Monoclinic Zn4SbP3Br4 from first principles

This crystal was modelled from ZnSbI (P21/m; itself a constructed crystal) by replacing 75% of the Sb by P in an ordered pattern, then replacing I by Br.

Method
We optimised the atoms and lattice with plane-wave r2SCAN+D3(BJ) in VASP, keeping the symmetry. We then ran the hybrid HSE06+D3(BJ) (VASP) on the result. For comparison we relaxed it with rev-vdW-DF2 (VASP).

Computing times, on virtual CPUs of a shared Intel Xeon server
Method | k-points | One run
r2SCAN+D3(BJ) (VASP) | 5×5×3 | not given
r2SCAN+D3(BJ) (GPAW) | 5×5×3 | 4.5 min on 8 CPUs
rev-vdW-DF2 (VASP) | 5×5×3 | not given
r2SCAN+rVV10 (VASP) | 5×5×3 | not given
HSE06+D3(BJ) (VASP) | 3×3×2 | not given
PBEsol0 (VASP) | 3×3×2 | not given
One run is the wall time to compute the 12-atom cell from scratch, at fixed geometry with those k-points, plus any analysis of its bands, orbitals and charges, which differs between methods.

Spin-orbit coupling is left out of the properties listed below, though the crystal holds Sb. The formation energy's elemental references include the Br2 molecule and orthorhombic P.

Structure
{"space_group": "Cm (No. 8)", "abc_angstrom": [8.401, 7.35, 10.019], "angles": [90, 102.07, 90], "sites": [["Zn", "2a", 0.6523, 0, 0.2025], ["Zn", "2a", 0.1989, 0, 0.2023], ["Zn", "4b", 0.0761, 0.2499, 0.8028], ["P", "2a", 0.3911, 0, 0.0645], ["Sb", "2a", 0.8955, 0, 0.0816], ["P", "4b", 0.3544, 0.2305, 0.9165], ["Br", "2a", 0.5532, 0, 0.6409], ["Br", "2a", 0.0168, 0, 0.6414], ["Br", "4b", 0.2156, 0.2494, 0.364]]}

Stability
At 0 K, the machine-learned potential PET-OMAD-S+D3(BJ) finds no imaginary vibration in a supercell of 48 atoms.

Properties
Method | Band gap (eV) | Formation energy (eV/atom) | Volume per atom (Å³) | Harmonic-mean electron mass (m_e)
r2SCAN+D3(BJ) | 0.63 | −0.678 | 25.21 | 0.287
HSE06+D3(BJ) | 1.18 | n/a | n/a | n/a
rev-vdW-DF2 | 0.35 | −0.599 | 25.75 | 0.239

In r2SCAN+D3(BJ) the gap is direct. The hybrid PBEsol0 in the program VASP disagrees on the band gap, giving 1.77 eV.